Relaxed point defects in C2H2NS (P21/c)

Each is one defect in a periodic cell, named by the atoms that it adds and removes. Nearby atoms may have rearranged, and its site needn't be the most stable one. Unless it was free, the lattice is the bulk crystal's, which may come from another functional.

N in place of one H atom (C48H47N25S24, charge -2), loosely relaxed in r2SCAN+rVV10:
144
Lattice="-5.9362 0 9.5152 -6.6498 0 -9.4038 0 -14.5765 0" pbc="T T T"
H -7.27 -7.562 -8.23
C -6.981 -5.533 -7.919
C -5.599 -14.376 -7.588
N -7.471 -6.777 -7.579
H -6.958 -3.47 -7.21
C -6.383 -11.73 -7.141
H -6.695 -10.703 -7.004
C -7.349 -4.471 -7.049
N -6.536 -14.011 -6.676
C -8.306 -7.06 -6.545
C -6.946 -12.743 -6.354
S -4.598 -8.551 -6.239
H -6.855 -0.212 -6.075
C -8.169 -4.732 -5.997
N -8.641 -5.99 -5.773
N -4.525 -5.912 -5.84
H -4.574 -3.865 -5.478
H -8.475 -3.969 -5.287
S -8.086 -12.524 -5.113
H -5.115 -6.09 -5.006
H -9.242 -6.154 -4.943
S -3.964 -12.678 -4.73
S -6.644 -2.029 -4.612
H -5.837 -8.506 -4.371
H -8.069 -14.351 -3.964
H -6.614 -10.701 -4.009
N -6.441 -8.669 -3.545
C -7.798 -1.76 -3.401
H -3.886 -14.41 -3.346
C -6.913 -9.925 -3.307
C -2.589 -9.917 -3.335
N -8.343 -0.517 -3.288
S -10.481 -6.033 -3.104
S -6.215 -6.046 -3.078
C -3.736 -1.88 -3.043
C -6.778 -7.593 -2.785
C -2.564 -7.58 -2.841
N -4.142 -0.607 -2.7
S -10.103 -13.259 -2.621
H -7.876 -3.727 -2.492
C -8.271 -2.719 -2.485
H -3.923 -3.945 -2.404
C -9.386 -0.197 -2.45
C -7.745 -10.173 -2.259
C -3.442 -10.186 -2.312
C -4.221 -2.924 -2.209
H -8.141 -11.171 -2.092
H -3.783 -11.197 -2.125
N -7.617 -7.86 -1.751
N -3.417 -7.867 -1.822
C -5.004 -0.283 -1.697
C -9.245 -2.316 -1.586
N -9.817 -1.107 -1.556
C -3.883 -9.121 -1.483
S -5.477 -13.285 -1.398
S -1.309 -13.189 -1.436
C -8.106 -9.102 -1.397
H -3.659 -7.081 -1.192
C -5.065 -2.618 -1.192
H -7.821 -7.068 -1.112
N -5.442 -1.335 -0.956
N -1.128 -1.22 -0.939
H -9.62 -3.023 -0.844
H -5.493 -3.358 -0.524
H -1.006 -3.228 -0.439
S -4.907 -9.301 -0.18
S -0.671 -9.329 -0.186
H -6.037 -1.156 -0.124
H -1.656 -1.037 -0.068
S -9.058 -9.254 -0.037
H -9.859 -14.505 0.239
S -3.512 -5.341 0.249
S -7.79 -5.249 0.22
S -11.946 -5.359 0.254
N -9.929 -13.488 0.382
H -6.593 -13.543 0.534
H -2.362 -13.416 0.492
H -7.472 -11.416 0.742
H -10.907 -11.307 0.785
H -3.045 -11.232 0.763
N -10.926 -13.318 1.221
H -4.813 -7.552 1.225
N -3.002 -13.232 1.288
H -8.955 -7.484 1.303
N -7.177 -13.372 1.37
C -11.382 -12.037 1.428
C -7.75 -12.144 1.496
C -3.448 -11.963 1.455
C -4.543 -5.523 1.546
C -8.781 -5.432 1.549
S -11.084 -1.39 1.682
S -2.858 -1.255 1.83
N -5.045 -6.769 1.865
N -9.202 -6.692 1.929
S -6.997 -1.404 1.857
C -7.565 -14.428 2.122
C -3.406 -14.268 2.067
H -8.967 -3.345 2.125
H -4.596 -3.458 2.228
C -4.331 -11.656 2.439
C -4.966 -4.464 2.392
C -9.254 -4.364 2.356
C -8.548 -11.848 2.556
H -4.692 -10.644 2.571
H -8.952 -10.853 2.687
C -5.907 -7.059 2.875
N -4.309 -13.952 3.032
C -10.046 -6.986 2.953
N -8.444 -14.14 3.117
S -2.201 -8.615 3.142
S -6.437 -8.612 3.168
C -4.795 -12.687 3.3
C -8.921 -12.885 3.445
C -5.839 -4.727 3.401
C -10.089 -4.633 3.395
N -6.293 -5.989 3.619
H -8.697 -0.347 3.741
H -4.578 -0.144 3.677
H -6.203 -3.962 4.078
H -6.897 -6.156 4.448
S -5.873 -12.452 4.541
S -4.704 -1.983 4.924
H -7.509 -8.48 5.101
H -3.324 -8.5 5.056
S -8.672 -2.119 5.162
H -8.144 -10.682 5.511
H -3.877 -10.718 5.527
N -3.917 -8.67 5.89
N -8.098 -8.649 5.939
H -5.771 -14.292 6.042
C -4.293 -9.949 6.17
C -5.58 -1.754 6.327
S -8.002 -6.015 6.365
C -4.324 -7.598 6.619
N -6.036 -0.5 6.657
H -5.573 -3.802 7.049
C -5.122 -10.22 7.213
C -5.914 -2.793 7.237
H -5.405 -11.24 7.446
N -5.169 -7.888 7.644
C -6.758 -0.178 7.76
C -5.597 -9.149 8.014
H -5.414 -7.1 8.273
C -6.646 -2.491 8.338

N in place of one H atom (C48H47N25S24, charge -1, atomic moments summing to 0.7 μB), loosely relaxed in r2SCAN+rVV10:
144
Lattice="-5.9362 0 9.5152 -6.6498 0 -9.4038 0 -14.5765 0" pbc="T T T"
H -7.26 -7.576 -8.222
C -7.006 -5.543 -7.909
C -5.75 -14.449 -7.632
N -7.48 -6.794 -7.575
C -6.476 -11.768 -7.203
H -7.04 -3.479 -7.212
H -6.769 -10.736 -7.064
C -7.405 -4.487 -7.045
N -6.683 -14.064 -6.716
C -8.313 -7.089 -6.542
C -7.05 -12.781 -6.398
S -4.608 -8.561 -6.23
H -6.988 -0.255 -6.081
C -8.223 -4.762 -5.996
N -8.668 -6.028 -5.77
N -4.539 -5.926 -5.825
H -4.578 -3.883 -5.446
H -8.555 -4.005 -5.292
S -8.1 -12.504 -5.114
H -5.125 -6.101 -4.987
H -9.267 -6.194 -4.938
S -4.004 -12.631 -4.815
S -6.705 -1.989 -4.683
H -5.803 -8.451 -4.355
H -6.537 -10.64 -4.004
H -8.092 -14.34 -3.875
N -6.407 -8.62 -3.528
H -3.896 -14.369 -3.401
C -7.782 -1.757 -3.404
C -6.867 -9.88 -3.302
C -2.581 -9.903 -3.328
N -8.328 -0.518 -3.206
S -10.455 -6.012 -3.077
C -3.721 -1.835 -3.11
S -6.196 -6.009 -3.04
C -6.756 -7.556 -2.758
C -2.562 -7.566 -2.828
N -4.148 -0.571 -2.763
H -7.809 -3.753 -2.567
H -3.885 -3.908 -2.481
C -8.2 -2.746 -2.49
C -3.43 -10.178 -2.303
C -7.701 -10.147 -2.262
C -4.197 -2.89 -2.285
C -9.274 -0.22 -2.262
S -9.959 -13.25 -2.245
H -8.077 -11.151 -2.092
H -3.765 -11.19 -2.115
N -3.411 -7.861 -1.808
C -5.004 -0.262 -1.752
N -7.602 -7.838 -1.733
C -3.874 -9.116 -1.47
C -9.098 -2.387 -1.504
S -5.488 -13.266 -1.447
S -1.296 -13.217 -1.438
C -8.087 -9.085 -1.398
N -9.633 -1.163 -1.382
C -5.043 -2.599 -1.264
H -3.654 -7.076 -1.176
H -7.818 -7.052 -1.089
N -5.43 -1.321 -1.016
N -1.17 -1.265 -0.982
H -9.422 -3.121 -0.768
H -5.459 -3.349 -0.599
H -1.087 -3.282 -0.51
S -4.89 -9.305 -0.162
S -0.653 -9.338 -0.193
H -6.027 -1.145 -0.185
S -9.057 -9.265 -0.054
H -1.736 -1.088 -0.132
S -3.547 -5.318 0.243
H -10.008 -0.034 0.169
S -11.962 -5.349 0.274
S -7.777 -5.254 0.256
N -9.989 -13.6 0.422
H -2.442 -13.42 0.44
H -6.582 -13.459 0.485
H -10.924 -11.378 0.786
H -7.283 -11.28 0.832
H -3.105 -11.229 0.783
N -11.058 -13.394 1.202
H -4.808 -7.544 1.234
N -7.175 -13.291 1.319
N -3.067 -13.247 1.252
H -8.957 -7.491 1.318
C -11.457 -12.096 1.402
C -7.64 -12.035 1.526
C -3.497 -11.978 1.464
C -4.554 -5.511 1.555
C -8.778 -5.441 1.576
S -11.26 -1.451 1.646
S -2.924 -1.284 1.748
S -7.045 -1.34 1.766
N -5.038 -6.763 1.876
N -9.21 -6.701 1.942
C -3.458 -14.301 2.016
C -7.575 -14.36 2.056
H -8.957 -3.357 2.165
H -4.611 -3.447 2.241
C -4.971 -4.454 2.409
C -9.255 -4.375 2.387
C -4.358 -11.688 2.473
C -8.489 -11.759 2.55
H -4.707 -10.677 2.637
H -8.855 -10.754 2.717
C -5.894 -7.055 2.891
N -4.321 -13.995 3.021
C -10.057 -6.994 2.963
N -8.44 -14.069 3.065
S -2.186 -8.652 3.149
S -6.429 -8.612 3.18
C -4.802 -12.736 3.325
C -8.912 -12.819 3.397
C -5.828 -4.728 3.428
C -10.094 -4.647 3.421
N -6.275 -5.992 3.647
H -8.688 -0.278 3.694
H -4.575 -0.198 3.661
H -6.189 -3.969 4.115
H -6.877 -6.162 4.476
S -5.83 -12.53 4.617
S -4.595 -1.987 4.977
H -7.51 -8.461 5.109
H -3.306 -8.471 5.056
S -8.644 -2.048 5.099
H -8.13 -10.664 5.516
H -3.895 -10.677 5.483
N -8.097 -8.633 5.947
N -3.902 -8.641 5.89
H -5.716 -14.311 6.067
C -4.297 -9.917 6.146
S -7.999 -6.002 6.38
C -5.517 -1.774 6.351
C -4.307 -7.575 6.63
N -5.967 -0.519 6.692
H -5.554 -3.833 7.044
C -5.13 -10.199 7.181
C -5.897 -2.823 7.23
H -5.441 -11.215 7.39
N -5.152 -7.876 7.652
C -6.749 -0.211 7.757
C -5.589 -9.136 8.006
H -5.398 -7.092 8.288
C -6.685 -2.535 8.295

N in place of one S atom (C48H48N25S23, charge +1), loosely relaxed in r2SCAN+rVV10:
144
Lattice="-5.9362 0 9.5152 -6.6498 0 -9.4038 0 -14.5765 0" pbc="T T T"
C -5.924 -11.99 -8.105
H -7.349 -7.759 -8.114
C -7.052 -5.721 -8.115
C -5.858 -14.313 -7.559
H -6.941 -3.586 -7.572
N -7.522 -6.925 -7.541
C -7.334 -4.553 -7.288
C -6.782 -11.711 -7.086
H -7.135 -10.703 -6.905
N -6.722 -14.024 -6.551
C -8.316 -7.058 -6.463
S -4.669 -8.606 -6.307
C -7.195 -12.77 -6.232
C -8.089 -4.704 -6.177
H -6.951 -0.226 -5.907
N -4.548 -5.978 -5.847
N -8.596 -5.92 -5.787
H -8.334 -3.859 -5.542
H -4.497 -3.954 -5.394
H -5.131 -6.15 -5.005
S -8.188 -12.565 -4.907
S -4.007 -12.586 -4.916
H -9.15 -5.976 -4.921
S -6.825 -1.972 -4.476
H -5.756 -8.426 -4.384
H -6.414 -10.618 -4.017
H -8.064 -14.316 -3.473
H -3.883 -14.342 -3.486
N -6.349 -8.598 -3.549
C -2.598 -9.865 -3.386
C -6.784 -9.864 -3.328
C -7.82 -1.771 -3.151
C -3.65 -1.798 -3.162
S -6.185 -5.981 -3.061
C -2.586 -7.529 -2.877
S -10.334 -5.834 -2.923
C -6.728 -7.536 -2.79
N -8.289 -0.516 -2.827
N -4.116 -0.542 -2.842
H -3.736 -3.865 -2.487
H -7.885 -3.84 -2.475
C -3.424 -10.15 -2.342
C -7.629 -10.144 -2.299
C -4.078 -2.852 -2.31
C -8.23 -2.828 -2.296
H -3.751 -11.166 -2.151
H -7.978 -11.155 -2.125
N -3.428 -7.832 -1.852
N -7.585 -7.837 -1.776
C -9.136 -0.22 -1.804
C -4.966 -0.239 -1.824
S -5.505 -13.257 -1.554
S -1.319 -13.337 -1.526
S -9.686 -13.244 -1.533
C -3.863 -9.091 -1.503
C -8.058 -9.09 -1.45
C -4.916 -2.564 -1.278
C -9.062 -2.545 -1.258
H -3.667 -7.051 -1.215
H -7.824 -7.057 -1.138
N -5.342 -1.294 -1.053
N -1.148 -1.38 -1.031
N -9.496 -1.28 -1.031
H -1.09 -3.408 -0.583
H -9.42 -3.301 -0.568
H -5.288 -3.315 -0.588
S -0.731 -9.209 -0.253
S -4.847 -9.297 -0.17
H -1.759 -1.212 -0.207
H -10.094 -1.108 -0.199
H -5.942 -1.122 -0.222
S -9.071 -9.292 -0.137
S -3.542 -5.31 0.222
H -2.491 -13.513 0.342
N -12.384 -5.754 0.286
S -7.734 -5.298 0.274
H -6.621 -13.451 0.361
H -10.807 -13.423 0.366
H -7.281 -11.261 0.727
H -3.199 -11.326 0.679
H -11.479 -11.237 0.727
N -11.417 -13.255 1.191
N -7.22 -13.281 1.192
N -3.089 -13.338 1.173
H -9.021 -7.52 1.246
H -4.779 -7.534 1.233
C -3.536 -12.074 1.391
C -7.651 -12.013 1.416
C -8.787 -5.486 1.557
C -4.533 -5.504 1.553
S -2.872 -1.362 1.706
S -11.227 -1.288 1.701
S -7.061 -1.324 1.685
N -5.007 -6.756 1.877
N -9.272 -6.736 1.876
C -3.432 -14.385 1.967
C -7.594 -14.342 1.958
H -8.867 -3.418 2.231
H -4.583 -3.438 2.238
C -4.35 -11.78 2.439
C -8.494 -11.73 2.445
C -9.224 -4.427 2.399
C -4.939 -4.447 2.411
H -4.699 -10.768 2.609
H -8.845 -10.72 2.616
C -5.855 -7.05 2.897
C -10.103 -7.041 2.909
N -4.266 -14.087 3
N -8.444 -14.039 2.977
S -6.409 -8.603 3.165
C -8.922 -12.786 3.294
C -4.734 -12.83 3.316
S -2.227 -8.586 3.345
C -10.064 -4.708 3.433
C -5.778 -4.727 3.444
H -8.679 -0.242 3.618
N -6.218 -5.992 3.67
H -4.481 -0.284 3.652
H -6.142 -3.973 4.135
H -6.833 -6.158 4.49
S -5.702 -12.619 4.658
H -7.536 -8.421 5.049
S -8.58 -2.007 5.038
H -3.28 -8.245 5.116
S -4.368 -2.057 5.07
H -3.992 -10.419 5.392
H -8.151 -10.622 5.451
N -8.134 -8.593 5.883
N -3.905 -8.423 5.934
H -5.615 -14.401 6.074
C -4.359 -9.685 6.104
S -8.003 -5.97 6.35
C -5.37 -1.858 6.387
C -4.263 -7.377 6.726
N -5.847 -0.607 6.712
C -5.213 -9.987 7.118
H -5.427 -3.928 7.065
C -5.786 -2.92 7.24
H -5.579 -10.995 7.267
N -5.13 -7.683 7.733
C -6.707 -0.316 7.725
C -5.616 -8.942 7.987
C -6.642 -2.646 8.259
H -5.402 -6.909 8.399

N in place of one S atom (C48H48N25S23, charge -1), loosely relaxed in r2SCAN+rVV10:
144
Lattice="-5.9362 0 9.5152 -6.6498 0 -9.4038 0 -14.5765 0" pbc="T T T"
H -7.219 -7.594 -8.235
C -5.82 -11.982 -8.122
C -6.942 -5.571 -7.892
C -5.817 -14.325 -7.641
N -7.427 -6.822 -7.577
H -6.954 -3.52 -7.172
C -6.661 -11.709 -7.09
C -7.317 -4.526 -7.003
H -6.976 -10.694 -6.884
N -6.666 -14.032 -6.619
C -8.256 -7.124 -6.544
S -4.68 -8.765 -6.392
C -7.108 -12.774 -6.262
H -6.902 -0.241 -5.983
C -4.193 -4.929 -5.914
C -8.119 -4.814 -5.949
N -4.631 -6.186 -5.705
N -8.57 -6.078 -5.736
H -4.578 -4.173 -5.231
H -8.448 -4.071 -5.23
S -8.1 -12.585 -4.935
S -4.001 -12.63 -4.866
H -9.174 -6.245 -4.909
S -6.746 -1.989 -4.585
H -5.762 -8.197 -4.525
H -6.322 -10.378 -4.159
H -5.849 -5.994 -3.881
N -6.34 -8.37 -3.679
H -8.032 -14.374 -3.57
H -3.88 -14.37 -3.453
C -6.717 -9.648 -3.457
C -2.759 -9.741 -3.441
C -7.735 -1.824 -3.253
C -3.673 -1.836 -3.157
N -6.465 -6.075 -3.067
S -10.451 -5.998 -3.105
C -6.766 -7.31 -2.889
N -8.237 -0.582 -2.922
C -2.596 -7.438 -2.822
N -4.118 -0.575 -2.813
H -7.724 -3.892 -2.557
H -3.814 -3.914 -2.534
C -7.533 -9.988 -2.422
C -3.566 -10.032 -2.39
C -8.112 -2.89 -2.389
C -4.13 -2.899 -2.331
H -7.827 -11.014 -2.247
H -3.934 -11.037 -2.231
C -9.081 -0.301 -1.894
N -7.592 -7.696 -1.842
N -3.435 -7.744 -1.794
C -4.969 -0.281 -1.795
S -9.645 -13.328 -1.619
S -1.33 -13.254 -1.565
S -5.483 -13.293 -1.499
C -7.992 -8.966 -1.542
C -3.929 -8.996 -1.486
C -8.951 -2.627 -1.35
C -4.968 -2.619 -1.3
H -7.841 -6.944 -1.179
H -3.62 -6.982 -1.116
N -9.417 -1.368 -1.123
N -1.179 -1.302 -1.096
N -5.367 -1.343 -1.047
H -9.27 -3.39 -0.645
H -5.364 -3.377 -0.632
H -1.086 -3.322 -0.622
S -0.716 -9.328 -0.286
H -10.023 -1.205 -0.297
H -1.775 -1.13 -0.263
S -8.976 -9.258 -0.211
H -5.963 -1.173 -0.213
S -4.879 -9.215 -0.136
H -10.757 -13.431 0.305
H -2.443 -13.404 0.345
S -11.924 -5.353 0.275
S -3.489 -5.253 0.32
H -6.676 -13.473 0.361
S -7.756 -5.275 0.402
H -7.399 -11.284 0.7
H -11.357 -11.217 0.735
H -3.137 -11.215 0.708
N -11.352 -13.256 1.137
N -7.277 -13.305 1.19
N -3.042 -13.235 1.176
H -8.981 -7.559 1.319
H -4.735 -7.487 1.309
C -7.729 -12.04 1.407
C -3.495 -11.973 1.397
C -4.512 -5.451 1.626
S -11.25 -1.313 1.569
C -8.792 -5.545 1.706
S -7.078 -1.347 1.694
S -2.866 -1.276 1.659
C -3.412 -14.298 1.938
C -7.623 -14.368 1.965
N -9.242 -6.81 1.981
N -4.974 -6.707 1.95
H -4.61 -3.382 2.283
C -8.557 -11.766 2.449
C -4.347 -11.701 2.421
C -4.956 -4.392 2.461
H -8.953 -3.528 2.465
H -8.927 -10.759 2.615
H -4.71 -10.694 2.592
C -9.266 -4.557 2.593
C -5.853 -6.999 2.948
N -8.461 -14.068 2.993
N -4.268 -14.01 2.953
C -10.123 -7.146 2.981
S -2.202 -8.666 3.101
S -6.368 -8.56 3.241
C -8.949 -12.82 3.32
C -4.759 -12.761 3.274
C -5.831 -4.67 3.463
H -8.674 -0.27 3.647
H -4.493 -0.214 3.598
N -6.265 -5.935 3.686
H -6.233 -3.914 4.129
H -6.881 -6.1 4.504
S -5.776 -12.574 4.582
S -8.599 -2.029 5.045
S -4.379 -1.968 5.017
H -3.258 -8.459 5.051
H -7.625 -8.312 5.051
H -8.378 -10.481 5.345
H -3.861 -10.654 5.45
N -3.865 -8.627 5.876
N -8.227 -8.482 5.88
H -5.652 -14.325 6.007
C -4.274 -9.9 6.111
C -5.391 -1.778 6.328
S -7.922 -5.901 6.47
C -4.291 -7.564 6.608
N -5.88 -0.529 6.651
H -5.444 -3.841 7.014
C -5.142 -10.183 7.116
C -5.806 -2.835 7.185
H -5.476 -11.196 7.299
N -5.156 -7.865 7.614
C -6.736 -0.236 7.666
C -5.611 -9.125 7.94
C -6.661 -2.564 8.205
H -5.407 -7.085 8.25

S in place of one C atom (C47H48N24S25, charge +2), loosely relaxed in r2SCAN+rVV10:
144
Lattice="-5.9362 0 9.5152 -6.6498 0 -9.4038 0 -14.5765 0" pbc="T T T"
H -6.904 -7.621 -7.864
C -6.967 -5.563 -7.844
C -5.78 -14.488 -7.64
N -7.324 -6.82 -7.398
H -7.202 -3.47 -7.314
C -7.481 -4.488 -7.073
N -6.653 -14.179 -6.617
C -5.805 -11.917 -6.359
C -8.217 -7.119 -6.414
S -4.613 -8.625 -6.236
S -8.664 -8.698 -6.096
H -7.071 -0.417 -6.129
C -6.827 -12.972 -6.024
H -6.14 -10.93 -6.033
C -8.322 -4.76 -6.04
N -8.695 -6.036 -5.75
N -4.463 -6.007 -5.757
H -8.758 -3.989 -5.413
S -4.281 -12.388 -5.271
H -4.409 -3.984 -5.294
S -8.001 -12.658 -4.922
H -9.312 -6.187 -4.932
H -5.062 -6.18 -4.926
S -6.815 -2.079 -4.572
H -5.721 -8.438 -4.277
H -6.391 -10.63 -3.871
H -8.062 -14.457 -3.54
H -3.989 -14.243 -3.509
N -6.331 -8.6 -3.456
C -2.603 -9.834 -3.413
C -3.686 -1.684 -3.256
C -6.778 -9.857 -3.219
C -7.808 -1.906 -3.243
S -10.432 -5.984 -3.02
S -6.18 -5.981 -3.022
C -2.554 -7.506 -2.863
N -8.289 -0.656 -2.905
N -4.197 -0.453 -2.896
C -6.728 -7.525 -2.722
H -7.855 -3.972 -2.566
H -3.667 -3.754 -2.581
C -3.449 -10.124 -2.388
C -8.216 -2.966 -2.389
C -4.041 -2.755 -2.39
H -3.789 -11.136 -2.204
C -7.657 -10.127 -2.22
H -8.011 -11.135 -2.039
N -3.419 -7.812 -1.854
C -9.129 -0.367 -1.879
C -5.01 -0.178 -1.841
N -7.606 -7.811 -1.719
S -9.657 -13.381 -1.589
S -5.561 -13.204 -1.555
S -1.409 -13.201 -1.515
C -3.874 -9.07 -1.528
C -8.094 -9.056 -1.395
C -9.057 -2.696 -1.357
C -4.847 -2.509 -1.324
H -3.651 -7.034 -1.203
H -7.833 -7.026 -1.077
N -9.493 -1.43 -1.119
N -5.314 -1.253 -1.072
N -1.25 -1.246 -1.025
H -9.419 -3.456 -0.672
H -5.155 -3.279 -0.624
H -1.211 -3.274 -0.573
H -0.8 -10.57 -0.275
S -0.776 -9.222 -0.28
H -10.11 -1.278 -0.3
S -4.838 -9.29 -0.186
H -5.885 -1.103 -0.222
H -1.84 -1.075 -0.188
S -9.139 -9.25 -0.107
S -3.483 -5.322 0.221
H -10.663 -13.642 0.296
H -6.522 -13.393 0.331
S -11.931 -5.407 0.325
S -7.703 -5.301 0.33
H -2.511 -13.43 0.411
H -7.13 -11.196 0.611
H -3.217 -11.243 0.741
N -7.156 -13.191 1.146
N -11.226 -13.46 1.159
H -4.745 -7.538 1.231
N -3.093 -13.251 1.251
C -7.563 -11.928 1.289
H -8.943 -7.536 1.329
S -11.548 -11.819 1.41
C -3.533 -11.988 1.465
C -4.487 -5.507 1.541
C -8.704 -5.502 1.646
S -11.299 -1.495 1.575
S -7.025 -1.219 1.724
S -2.91 -1.282 1.765
C -7.571 -14.248 1.924
N -4.964 -6.758 1.877
C -3.448 -14.303 2.04
N -9.17 -6.76 1.977
H -4.545 -3.436 2.213
C -8.5 -11.606 2.255
H -8.788 -3.438 2.326
H -8.84 -10.587 2.394
C -4.9 -4.444 2.392
C -4.359 -11.69 2.504
C -9.13 -4.45 2.503
H -4.72 -10.68 2.658
N -8.501 -13.899 2.873
C -5.817 -7.042 2.895
C -8.986 -12.644 3.04
C -10.016 -7.057 2.993
N -4.284 -13.992 3.069
S -6.362 -8.597 3.19
C -4.777 -12.741 3.365
C -5.744 -4.714 3.423
C -9.969 -4.735 3.532
H -8.784 -0.085 3.538
N -6.186 -5.978 3.655
H -4.513 -0.192 3.723
H -6.105 -3.954 4.109
H -6.792 -6.141 4.48
S -5.827 -12.535 4.652
S -8.66 -1.814 4.906
H -3.257 -8.45 5.079
H -7.501 -8.391 5.057
S -4.492 -1.953 5.062
H -8.144 -10.577 5.415
H -3.906 -10.628 5.449
N -8.104 -8.566 5.888
N -3.899 -8.611 5.891
H -5.711 -14.287 6.076
C -4.303 -9.87 6.118
S -7.93 -5.956 6.401
C -5.497 -1.75 6.375
C -4.3 -7.534 6.635
N -5.953 -0.49 6.714
H -5.602 -3.819 7.037
C -5.17 -10.168 7.139
C -5.936 -2.806 7.222
H -5.511 -11.183 7.31
N -5.185 -7.844 7.639
C -6.799 -0.193 7.73
C -5.612 -9.095 7.916
H -5.406 -7.062 8.303
C -6.768 -2.522 8.257

S in place of one C atom (C47H48N24S25, charge -2), loosely relaxed in r2SCAN+rVV10:
144
Lattice="-5.9362 0 9.5152 -6.6498 0 -9.4038 0 -14.5765 0" pbc="T T T"
H -7.233 -7.555 -8.263
C -6.012 -12.254 -7.969
C -6.901 -5.538 -7.922
C -6.092 -0.127 -7.731
N -7.429 -6.77 -7.61
N -7.314 -0.084 -7.334
H -6.812 -3.486 -7.204
C -7.245 -4.472 -7.044
C -6.647 -11.752 -6.887
H -7.043 -10.739 -6.941
H -7.596 -0.977 -6.94
C -8.278 -7.041 -6.582
S -4.56 -8.523 -6.215
C -8.08 -4.728 -6.003
N -8.587 -5.974 -5.795
N -4.469 -5.887 -5.796
S -6.721 -12.555 -5.352
H -4.521 -3.84 -5.444
H -8.369 -3.966 -5.285
H -9.193 -6.133 -4.969
H -5.077 -6.058 -4.971
S -3.635 -12.608 -4.895
S -8.625 -12.368 -4.652
S -6.913 -1.827 -4.481
H -5.897 -8.378 -4.406
H -6.675 -10.565 -4.062
H -3.775 -14.396 -3.605
N -6.483 -8.539 -3.568
H -8.258 -14.184 -3.453
C -2.598 -9.858 -3.309
C -6.96 -9.799 -3.337
C -3.561 -1.855 -3.263
C -7.928 -1.669 -3.172
S -10.4 -6.006 -3.099
S -6.165 -5.937 -3.045
N -4.052 -0.601 -2.974
C -6.756 -7.481 -2.762
C -2.515 -7.535 -2.76
N -8.417 -0.425 -2.815
H -3.682 -3.915 -2.583
H -7.973 -3.75 -2.538
C -4.045 -2.906 -2.436
C -3.468 -10.128 -2.301
C -8.333 -2.749 -2.335
C -7.706 -10.06 -2.227
H -8.092 -11.059 -2.063
H -3.835 -11.135 -2.141
C -4.964 -0.298 -2.011
N -3.383 -7.824 -1.755
C -9.235 -0.166 -1.755
S -5.498 -13.316 -1.748
N -7.557 -7.753 -1.705
S -1.392 -13.157 -1.553
C -4.954 -2.623 -1.468
S -9.765 -13.202 -1.392
C -3.88 -9.074 -1.442
C -8.042 -9.002 -1.351
C -9.152 -2.499 -1.281
N -5.401 -1.357 -1.282
H -7.741 -6.97 -1.052
H -3.614 -7.045 -1.112
N -9.587 -1.246 -1.01
N -1.038 -1.135 -0.899
H -5.366 -3.371 -0.798
H -9.503 -3.263 -0.594
H -6.019 -1.187 -0.464
H -0.799 -3.102 -0.295
S -0.621 -9.308 -0.215
S -4.894 -9.267 -0.133
H -10.145 -1.14 -0.107
H -1.618 -0.947 -0.065
S -9.007 -9.17 0.005
H -6.647 -13.553 0.137
S -11.846 -5.372 0.262
S -3.539 -5.268 0.306
S -7.674 -5.222 0.312
H -2.496 -13.456 0.401
H -7.316 -11.363 0.493
H -10.746 -13.601 0.613
H -11.754 -11.583 0.711
H -3.017 -11.252 0.813
N -7.206 -13.378 0.99
N -3.168 -13.282 1.165
C -7.637 -12.104 1.217
H -4.756 -7.513 1.316
N -11.417 -13.522 1.38
C -3.494 -11.999 1.439
H -8.874 -7.463 1.355
S -3.395 -1.345 1.393
S -7.091 -1.422 1.451
C -4.541 -5.473 1.624
C -8.69 -5.413 1.625
S -11.026 -1.56 1.685
C -7.574 -14.432 1.764
C -3.678 -14.341 1.842
N -9.117 -6.672 1.991
N -4.996 -6.733 1.954
H -8.881 -3.323 2.196
C -8.4 -11.81 2.295
H -4.655 -3.4 2.278
C -9.171 -4.342 2.419
C -4.347 -11.694 2.451
H -8.744 -10.801 2.48
C -4.977 -4.417 2.467
H -4.615 -10.67 2.672
N -8.355 -14.119 2.827
N -4.484 -14.016 2.889
C -9.985 -6.962 2.998
C -5.842 -7.032 2.977
S -2.219 -8.58 3.087
C -8.745 -12.85 3.205
C -4.831 -12.74 3.277
S -6.343 -8.596 3.275
C -10.024 -4.612 3.443
C -5.819 -4.701 3.494
H -8.598 -0.32 3.459
H -4.757 -0.217 3.511
N -6.24 -5.972 3.727
H -6.2 -3.945 4.174
S -5.8 -12.508 4.62
H -6.825 -6.148 4.567
S -8.408 -2.064 5.006
S -4.523 -1.938 5.026
H -3.225 -8.477 5.067
H -7.465 -8.429 5.175
H -3.77 -10.683 5.523
H -8.17 -10.616 5.52
N -3.815 -8.645 5.903
H -5.749 -14.264 6.006
N -8.075 -8.596 5.998
C -4.209 -9.922 6.166
C -5.416 -1.691 6.416
S -7.897 -5.981 6.487
C -4.234 -7.576 6.626
N -5.912 -0.439 6.703
C -5.059 -10.192 7.193
H -5.328 -3.703 7.229
H -5.374 -11.207 7.401
C -5.713 -2.701 7.367
N -5.087 -7.867 7.642
C -6.712 -0.114 7.757
C -5.531 -9.125 7.998
H -5.333 -7.081 8.274
C -6.472 -2.385 8.452
